Relaxed structures: Pm-3m ZrRh3(110) on R3c BiAlO3(11-20)

2 cells of ZrRh3(110) on 1 of BiAlO3(11-20), with [1-10] along [1-10-1]; the film is strained by −2.5% and −3.5% in the plane and +2.6% along its normal. The learned potential PET-MAD placed the film on the substrate, for up to three pairs of terminations. DFT then relaxed up to 6 Å on each side of the interface, with the rest of the substrate held and the rest of the film rigid, and the same atoms of each slab alone.

The interface (14 Al, 14 Bi, 42 O, 30 Rh and 10 Zr atoms), relaxed in r2SCAN+rVV10:
110
Lattice="5.3878 0 0 0.0728 7.5934 0 0 0 46.08" pbc="T T F"
O 4.513 5.861 6.663
O 1.227 2.212 6.818
O 3.182 0.384 7.534
Bi 5.332 0.047 7.564
Bi 0.197 3.829 7.782
Al 2.711 2.104 7.857
O 3.005 3.985 7.878
Al 3.206 5.832 7.903
O 4.566 2.132 8.897
O 1.723 6.189 8.943
O 4.385 6.183 9.261
O 1.884 2.035 9.444
O 0.515 4.073 10.21
Al 0.294 2.102 10.448
Bi 2.764 0.033 10.457
Bi 2.787 3.825 10.528
Al 0.363 5.932 10.459
O 0.445 0.254 10.706
O 1.926 5.852 11.637
O 4.35 2.374 11.726
O 1.647 2.416 11.924
O 4.619 5.865 11.963
O 3.153 0.262 12.938
Bi 0.063 0.044 13.152
Al 3.023 2.116 13.152
Bi 0.099 3.841 13.152
Al 3.06 5.913 13.152
O 3.189 4.058 13.365
O 4.582 2.068 14.34
O 1.712 6.168 14.425
O 1.888 2.068 14.639
O 4.406 6.168 14.554
O 0.495 4.058 15.613
Bi 2.757 0.044 15.827
Al 0.329 2.116 15.827
Bi 2.793 3.841 15.827
Al 0.366 5.913 15.827
O 0.459 0.262 16.041
O 1.925 5.865 17.016
O 4.37 2.372 17.1
O 1.676 2.372 17.23
O 4.619 5.865 17.314
O 3.153 0.262 18.289
Bi 0.063 0.044 18.503
Al 3.023 2.116 18.503
Bi 0.099 3.841 18.503
Al 3.06 5.913 18.503
O 3.189 4.058 18.717
O 4.578 2.04 19.69
O 1.794 6.071 19.86
O 4.458 6.162 19.861
O 1.894 2.082 19.995
O 0.453 4.048 20.923
Bi 2.703 0.184 21.082
Bi 2.713 4.034 21.099
Al 0.299 2.099 21.21
Al 0.296 5.992 21.25
O 0.508 0.265 21.31
O 4.402 2.43 22.541
O 1.706 5.653 22.509
O 1.656 2.504 22.595
O 4.474 5.698 22.61
O 2.897 0.241 23.37
Al 3.036 1.973 23.616
Bi 0.193 4.001 23.682
Al 3.045 6.068 23.665
O 3.12 4.207 24.209
O 3.236 2.054 25.392
O 3.004 6.313 25.505
Bi 0.327 6.634 25.91
Zr 3.024 4.136 26.223
Rh 0.193 1.641 26.268
Zr 2.917 0.513 26.745
Rh 0.315 4.175 26.866
Rh 4.315 6.107 28.249
Rh 1.657 2.434 28.277
Rh 4.287 2.451 28.32
Rh 1.688 6.104 28.258
Zr 0.261 0.466 29.558
Rh 2.956 0.46 29.595
Rh 2.988 4.273 29.671
Zr 0.3 4.3 29.767
Rh 1.621 2.351 31.086
Rh 4.32 2.353 31.089
Rh 1.662 6.204 31.097
Rh 4.35 6.205 31.092
Rh 0.258 0.484 32.498
Zr 2.952 0.484 32.498
Rh 0.295 4.281 32.498
Zr 2.989 4.281 32.498
Rh 1.623 2.382 33.921
Rh 4.317 2.382 33.921
Rh 1.66 6.179 33.921
Rh 4.354 6.179 33.921
Zr 0.258 0.485 35.322
Rh 2.953 0.483 35.318
Zr 0.295 4.281 35.322
Rh 2.99 4.28 35.318
Rh 1.63 2.383 36.73
Rh 4.314 2.382 36.729
Rh 1.667 6.18 36.73
Rh 4.351 6.179 36.729
Rh 0.26 0.482 38.126
Rh 0.296 4.279 38.126
Zr 2.953 0.484 38.16
Zr 2.99 4.28 38.16
Rh 1.601 2.379 39.447
Rh 4.351 2.382 39.446
Rh 1.637 6.176 39.447
Rh 4.388 6.179 39.446

The slab of R3c BiAlO3(11-20) alone (14 Al, 14 Bi and 42 O atoms), relaxed in r2SCAN+rVV10:
70
Lattice="5.3878 0 0 0.0728 7.5934 0 0 0 32" pbc="T T F"
O 4.513 5.861 6.743
O 1.227 2.212 6.898
Bi 5.332 0.047 7.645
O 3.182 0.384 7.615
Al 2.711 2.104 7.937
Bi 0.197 3.829 7.863
O 3.005 3.985 7.958
Al 3.206 5.832 7.984
O 4.566 2.132 8.978
O 1.723 6.189 9.023
O 4.385 6.183 9.341
O 1.884 2.035 9.524
O 0.515 4.073 10.291
Bi 2.764 0.033 10.537
Al 0.294 2.102 10.528
Al 0.363 5.932 10.539
Bi 2.787 3.825 10.608
O 0.445 0.254 10.787
O 1.926 5.852 11.718
O 4.35 2.374 11.807
O 1.647 2.416 12.005
O 4.619 5.865 12.043
O 3.153 0.262 13.018
Bi 0.063 0.044 13.232
Al 3.023 2.116 13.232
Bi 0.099 3.841 13.232
Al 3.06 5.913 13.232
O 3.189 4.058 13.446
O 4.582 2.068 14.421
O 1.712 6.168 14.505
O 4.406 6.168 14.635
O 1.888 2.068 14.719
O 0.495 4.058 15.694
Bi 2.757 0.044 15.908
Al 0.329 2.116 15.908
Bi 2.793 3.841 15.908
Al 0.366 5.913 15.908
O 0.459 0.262 16.122
O 1.925 5.865 17.096
O 4.37 2.372 17.181
O 1.676 2.372 17.31
O 4.619 5.865 17.395
O 3.153 0.262 18.369
Bi 0.063 0.044 18.583
Al 3.023 2.116 18.583
Bi 0.099 3.841 18.583
Al 3.06 5.913 18.583
O 3.189 4.058 18.797
O 4.553 2.052 19.827
O 1.726 6.15 19.856
O 1.854 2.055 20.031
O 4.426 6.177 20.006
O 0.469 4.071 20.992
Bi 2.747 3.955 21.143
Bi 2.726 0.155 21.209
Al 0.319 2.114 21.32
Al 0.346 5.967 21.327
O 0.531 0.263 21.527
O 1.918 5.681 22.402
O 1.738 2.542 22.566
O 4.526 2.366 22.776
O 4.66 5.754 22.879
O 2.856 0.268 23.527
Al 2.98 2.25 23.838
Al 3.034 5.825 23.812
Bi 0.176 4.016 23.919
O 3.4 4.04 24.294
Bi 0.906 0.265 24.574
O 1.924 1.945 25.248
O 1.916 6.114 25.171

The strained slab of Pm-3m ZrRh3(110) alone (30 Rh and 10 Zr atoms), relaxed in r2SCAN+rVV10:
40
Lattice="5.3878 0 0 0.0728 7.5934 0 0 0 25.6" pbc="T T F"
Rh 0.267 0.466 6.516
Rh 0.304 4.262 6.516
Zr 2.962 0.466 6.596
Zr 2.998 4.262 6.596
Rh 1.621 2.366 7.816
Rh 4.338 2.362 7.816
Rh 1.657 6.162 7.816
Rh 4.375 6.158 7.816
Zr 0.267 0.465 9.334
Rh 2.961 0.465 9.254
Zr 0.304 4.262 9.334
Rh 2.998 4.262 9.254
Rh 1.641 2.363 10.726
Rh 4.318 2.365 10.726
Rh 1.677 6.16 10.726
Rh 4.354 6.161 10.726
Rh 0.267 0.465 12.128
Zr 2.961 0.465 12.128
Rh 0.304 4.262 12.128
Zr 2.998 4.262 12.128
Rh 1.632 2.364 13.55
Rh 4.326 2.364 13.55
Rh 1.669 6.16 13.55
Rh 4.363 6.16 13.55
Rh 2.962 0.465 14.948
Rh 2.999 4.261 14.948
Zr 0.267 0.466 14.952
Zr 0.304 4.263 14.952
Rh 1.639 2.364 16.359
Rh 4.324 2.364 16.359
Rh 1.676 6.161 16.359
Rh 4.36 6.16 16.359
Rh 0.269 0.464 17.756
Zr 2.962 0.465 17.789
Rh 0.306 4.261 17.756
Zr 2.999 4.262 17.789
Rh 1.61 2.361 19.076
Rh 4.36 2.363 19.075
Rh 1.646 6.157 19.076
Rh 4.397 6.16 19.075

The interface (14 Al, 14 Bi, 42 O, 30 Rh and 10 Zr atoms), relaxed in r2SCAN+rVV10:
110
Lattice="5.3878 0 0 0.0728 7.5934 0 0 0 46.08" pbc="T T F"
O 4.176 2.322 6.704
O 4.414 5.783 6.868
Bi 5.238 3.905 7.602
Bi 5.234 0.099 7.779
O 3.051 0.223 7.768
Al 3.12 2.039 8.167
Al 3.126 5.962 8.206
O 3.176 4.07 8.312
O 4.565 1.868 9.246
O 1.669 6.189 9.224
O 1.837 2.037 9.421
O 4.433 6.305 9.431
O 0.485 4.061 10.433
Al 0.309 2.127 10.642
Al 0.368 5.93 10.647
Bi 2.72 0.138 10.735
Bi 2.724 3.9 10.731
O 0.496 0.266 10.979
O 1.932 5.84 11.854
O 4.388 2.368 11.966
O 1.702 2.361 12.051
O 4.619 5.865 12.161
O 3.153 0.262 13.136
Bi 0.063 0.044 13.35
Al 3.023 2.116 13.35
Bi 0.099 3.841 13.35
Al 3.06 5.913 13.35
O 3.189 4.058 13.564
O 4.582 2.068 14.538
O 1.712 6.168 14.623
O 1.888 2.068 14.837
O 4.406 6.168 14.752
O 0.495 4.058 15.811
Bi 2.757 0.044 16.025
Al 0.329 2.116 16.025
Bi 2.793 3.841 16.025
Al 0.366 5.913 16.025
O 0.459 0.262 16.239
O 1.925 5.865 17.214
O 4.37 2.372 17.298
O 1.676 2.372 17.428
O 4.619 5.865 17.512
O 3.153 0.262 18.487
Bi 0.063 0.044 18.701
Al 3.023 2.116 18.701
Bi 0.099 3.841 18.701
Al 3.06 5.913 18.701
O 3.189 4.058 18.915
O 4.571 2.062 19.911
O 1.749 6.159 19.987
O 4.419 6.173 20.069
O 1.898 2.028 20.168
O 0.49 4.045 21.123
Bi 2.639 0.147 21.233
Bi 2.722 3.898 21.346
Al 0.286 5.978 21.425
O 0.474 0.257 21.485
Al 0.268 2.093 21.484
O 1.767 5.753 22.602
O 1.724 2.351 22.743
O 4.408 2.357 22.779
O 4.477 5.776 22.802
Al 3.054 1.955 23.845
Al 3.005 5.989 23.837
Bi 0.106 4.252 24.089
O 3.038 0.168 24.157
O 3.277 4.154 24.352
O 2.186 5.917 25.519
O 2.849 2.103 25.631
Bi 0.172 1.478 26.195
Rh 0.163 6.403 26.161
Zr 2.846 0.064 26.373
Zr 2.84 4.067 26.434
Rh 0.121 3.968 27.05
Rh 1.458 5.859 28.348
Rh 4.111 5.877 28.275
Rh 1.534 2.037 28.407
Rh 4.098 2.031 28.387
Rh 2.763 0.119 29.685
Rh 2.8 3.987 29.686
Zr 0.067 0.146 29.76
Zr 0.097 3.938 29.829
Rh 1.442 2.038 31.179
Rh 4.121 2.04 31.183
Rh 1.476 5.851 31.174
Rh 4.169 5.855 31.18
Rh 0.072 0.148 32.585
Zr 2.766 0.148 32.585
Rh 0.109 3.945 32.585
Zr 2.803 3.945 32.585
Rh 1.437 2.047 34.007
Rh 4.131 2.047 34.007
Rh 1.474 5.843 34.007
Rh 4.168 5.843 34.007
Zr 0.072 0.149 35.409
Rh 2.767 0.147 35.404
Zr 0.109 3.946 35.409
Rh 2.803 3.944 35.404
Rh 1.444 2.047 36.816
Rh 4.128 2.046 36.816
Rh 1.481 5.844 36.816
Rh 4.165 5.843 36.816
Rh 0.074 0.147 38.213
Zr 2.767 0.148 38.246
Rh 0.11 3.943 38.213
Zr 2.804 3.944 38.246
Rh 1.415 2.044 39.533
Rh 4.165 2.046 39.532
Rh 1.451 5.84 39.533
Rh 4.202 5.843 39.532

The slab of R3c BiAlO3(11-20) alone (14 Al, 14 Bi and 42 O atoms), relaxed in r2SCAN+rVV10:
70
Lattice="5.3878 0 0 0.0728 7.5934 0 0 0 32" pbc="T T F"
O 4.176 2.322 6.682
O 4.414 5.783 6.846
Bi 5.238 3.905 7.579
O 3.051 0.223 7.745
Bi 5.234 0.099 7.756
Al 3.12 2.039 8.144
Al 3.126 5.962 8.184
O 3.176 4.07 8.29
O 4.565 1.868 9.223
O 1.669 6.189 9.202
O 1.837 2.037 9.399
O 4.433 6.305 9.409
O 0.485 4.061 10.41
Al 0.309 2.127 10.62
Al 0.368 5.93 10.624
Bi 2.72 0.138 10.713
Bi 2.724 3.9 10.709
O 0.496 0.266 10.957
O 1.932 5.84 11.832
O 4.388 2.368 11.943
O 1.702 2.361 12.029
O 4.619 5.865 12.139
O 3.153 0.262 13.113
Bi 0.063 0.044 13.327
Al 3.023 2.116 13.327
Bi 0.099 3.841 13.327
Al 3.06 5.913 13.327
O 3.189 4.058 13.541
O 4.582 2.068 14.516
O 1.712 6.168 14.6
O 4.406 6.168 14.73
O 1.888 2.068 14.814
O 0.495 4.058 15.789
Bi 2.757 0.044 16.003
Al 0.329 2.116 16.003
Bi 2.793 3.841 16.003
Al 0.366 5.913 16.003
O 0.459 0.262 16.217
O 1.925 5.865 17.192
O 4.37 2.372 17.276
O 1.676 2.372 17.405
O 4.619 5.865 17.49
O 3.153 0.262 18.465
Bi 0.063 0.044 18.678
Al 3.023 2.116 18.678
Bi 0.099 3.841 18.678
Al 3.06 5.913 18.678
O 3.189 4.058 18.892
O 4.602 2.055 19.865
O 1.743 6.173 19.991
O 4.434 6.172 20.064
O 1.908 2.02 20.185
O 0.553 4.052 21.039
Bi 2.687 0.116 21.301
Bi 2.769 3.934 21.322
Al 0.338 2.136 21.394
Al 0.352 5.913 21.389
O 0.446 0.26 21.638
O 4.405 2.512 22.603
O 1.867 5.819 22.629
O 1.663 2.381 22.807
O 4.588 5.609 22.753
O 3.167 0.249 23.73
Al 3.115 2.172 23.837
Al 3.178 5.851 23.859
O 3.097 4.029 24.282
Bi 5.281 3.953 24.275
Bi 5.244 0.145 24.394
O 4.398 1.984 25.169
O 4.327 6.084 25.284

The interface (14 Al, 14 Bi, 42 O, 30 Rh and 10 Zr atoms), relaxed in r2SCAN+rVV10:
110
Lattice="5.3878 0 0 0.0728 7.5934 0 0 0 46.08" pbc="T T F"
O 2.088 2.393 6.697
O 1.519 5.845 6.878
Bi 0.89 3.89 7.487
O 3.318 0.109 7.553
Bi 0.171 0.002 7.936
Al 3.016 1.836 8.083
Al 2.897 6.042 8.133
O 2.832 4.226 8.399
O 4.528 1.928 9.077
O 4.516 6.167 9.2
O 1.698 6.447 9.406
O 1.822 1.906 9.451
O 0.555 4.067 10.395
Al 0.255 2.152 10.567
Bi 2.764 3.925 10.699
Al 0.34 5.932 10.651
Bi 2.682 0.223 10.836
O 0.401 0.295 11.002
O 4.4 2.397 11.943
O 1.914 5.855 11.89
O 1.726 2.326 12.042
O 4.619 5.865 12.169
O 3.153 0.262 13.144
Bi 0.063 0.044 13.358
Al 3.023 2.116 13.358
Bi 0.099 3.841 13.358
Al 3.06 5.913 13.358
O 3.189 4.058 13.572
O 4.582 2.068 14.546
O 1.712 6.168 14.631
O 1.888 2.068 14.845
O 4.406 6.168 14.76
O 0.495 4.058 15.82
Bi 2.757 0.044 16.034
Al 0.329 2.116 16.034
Bi 2.793 3.841 16.034
Al 0.366 5.913 16.034
O 0.459 0.262 16.247
O 1.925 5.865 17.222
O 4.37 2.372 17.307
O 1.676 2.372 17.436
O 4.619 5.865 17.52
O 3.153 0.262 18.495
Bi 0.063 0.044 18.709
Al 3.023 2.116 18.709
Bi 0.099 3.841 18.709
Al 3.06 5.913 18.709
O 3.189 4.058 18.923
O 4.572 2.059 19.918
O 1.752 6.157 20.002
O 4.42 6.176 20.076
O 1.902 2.028 20.18
O 0.483 4.047 21.129
Bi 2.639 0.153 21.239
Bi 2.717 3.903 21.356
Al 0.283 5.981 21.435
O 0.475 0.259 21.499
Al 0.262 2.096 21.495
O 1.75 5.747 22.624
O 1.712 2.36 22.755
O 4.394 2.361 22.783
O 4.464 5.779 22.807
Al 2.995 5.994 23.849
Al 3.044 1.96 23.853
Bi 0.102 4.266 24.099
O 3.03 0.173 24.166
O 3.271 4.162 24.366
O 2.183 5.925 25.535
O 2.849 2.109 25.64
Bi 0.17 1.494 26.213
Rh 0.159 6.416 26.169
Zr 2.845 0.073 26.383
Zr 2.839 4.073 26.447
Rh 0.121 3.986 27.067
Rh 4.113 5.899 28.289
Rh 1.535 2.059 28.422
Rh 4.099 2.052 28.405
Rh 1.459 5.882 28.36
Rh 2.767 0.14 29.698
Rh 2.803 4.01 29.699
Zr 0.07 0.167 29.777
Zr 0.101 3.959 29.843
Rh 1.446 2.061 31.193
Rh 4.125 2.063 31.198
Rh 1.48 5.872 31.188
Rh 4.173 5.876 31.194
Rh 0.076 0.17 32.599
Zr 2.77 0.17 32.599
Rh 0.112 3.967 32.599
Zr 2.806 3.967 32.599
Rh 1.441 2.069 34.022
Rh 4.135 2.069 34.022
Rh 1.478 5.865 34.022
Rh 4.171 5.865 34.022
Zr 0.076 0.171 35.423
Rh 2.771 0.169 35.419
Zr 0.112 3.968 35.423
Rh 2.807 3.966 35.419
Rh 1.448 2.069 36.831
Rh 4.132 2.068 36.83
Rh 1.484 5.866 36.831
Rh 4.169 5.865 36.83
Rh 0.078 0.169 38.227
Rh 0.114 3.965 38.227
Zr 2.771 0.17 38.261
Zr 2.807 3.966 38.261
Rh 1.419 2.066 39.547
Rh 4.169 2.068 39.547
Rh 1.455 5.862 39.547
Rh 4.205 5.865 39.547

The slab of R3c BiAlO3(11-20) alone (14 Al, 14 Bi and 42 O atoms), relaxed in r2SCAN+rVV10:
70
Lattice="5.3878 0 0 0.0728 7.5934 0 0 0 32" pbc="T T F"
O 2.088 2.393 6.708
O 1.519 5.845 6.889
Bi 0.89 3.89 7.498
O 3.318 0.109 7.564
Bi 0.171 0.002 7.947
Al 3.016 1.836 8.094
Al 2.897 6.042 8.144
O 2.832 4.226 8.41
O 4.528 1.928 9.088
O 4.516 6.167 9.212
O 1.698 6.447 9.417
O 1.822 1.906 9.462
O 0.555 4.067 10.406
Al 0.255 2.152 10.578
Bi 2.764 3.925 10.71
Al 0.34 5.932 10.662
Bi 2.682 0.223 10.847
O 0.401 0.295 11.013
O 1.914 5.855 11.901
O 4.4 2.397 11.954
O 1.726 2.326 12.054
O 4.619 5.865 12.18
O 3.153 0.262 13.155
Bi 0.063 0.044 13.369
Al 3.023 2.116 13.369
Bi 0.099 3.841 13.369
Al 3.06 5.913 13.369
O 3.189 4.058 13.583
O 4.582 2.068 14.558
O 1.712 6.168 14.642
O 4.406 6.168 14.772
O 1.888 2.068 14.856
O 0.495 4.058 15.831
Bi 2.757 0.044 16.045
Al 0.329 2.116 16.045
Bi 2.793 3.841 16.045
Al 0.366 5.913 16.045
O 0.459 0.262 16.259
O 1.925 5.865 17.233
O 4.37 2.372 17.318
O 1.676 2.372 17.447
O 4.619 5.865 17.532
O 3.153 0.262 18.506
Bi 0.063 0.044 18.72
Al 3.023 2.116 18.72
Bi 0.099 3.841 18.72
Al 3.06 5.913 18.72
O 3.189 4.058 18.934
O 4.564 2.03 19.933
O 1.694 6.225 19.961
O 1.866 2.033 20.21
O 4.41 6.203 20.18
O 0.428 4.075 21.07
Bi 2.755 0.111 21.278
Bi 2.784 3.862 21.326
Al 0.226 2.165 21.49
Al 0.324 5.902 21.526
O 0.54 0.278 21.819
O 1.967 5.729 22.459
O 4.246 2.273 22.691
O 1.529 2.598 22.787
O 4.712 5.822 23.112
O 2.82 0.253 23.761
Al 2.942 2.146 23.888
Al 3.089 5.837 23.865
Bi 0.705 0.167 24.314
O 3.019 4.012 24.318
Bi 0.868 3.946 24.596
O 1.75 6.027 25.148
O 1.722 1.999 25.287
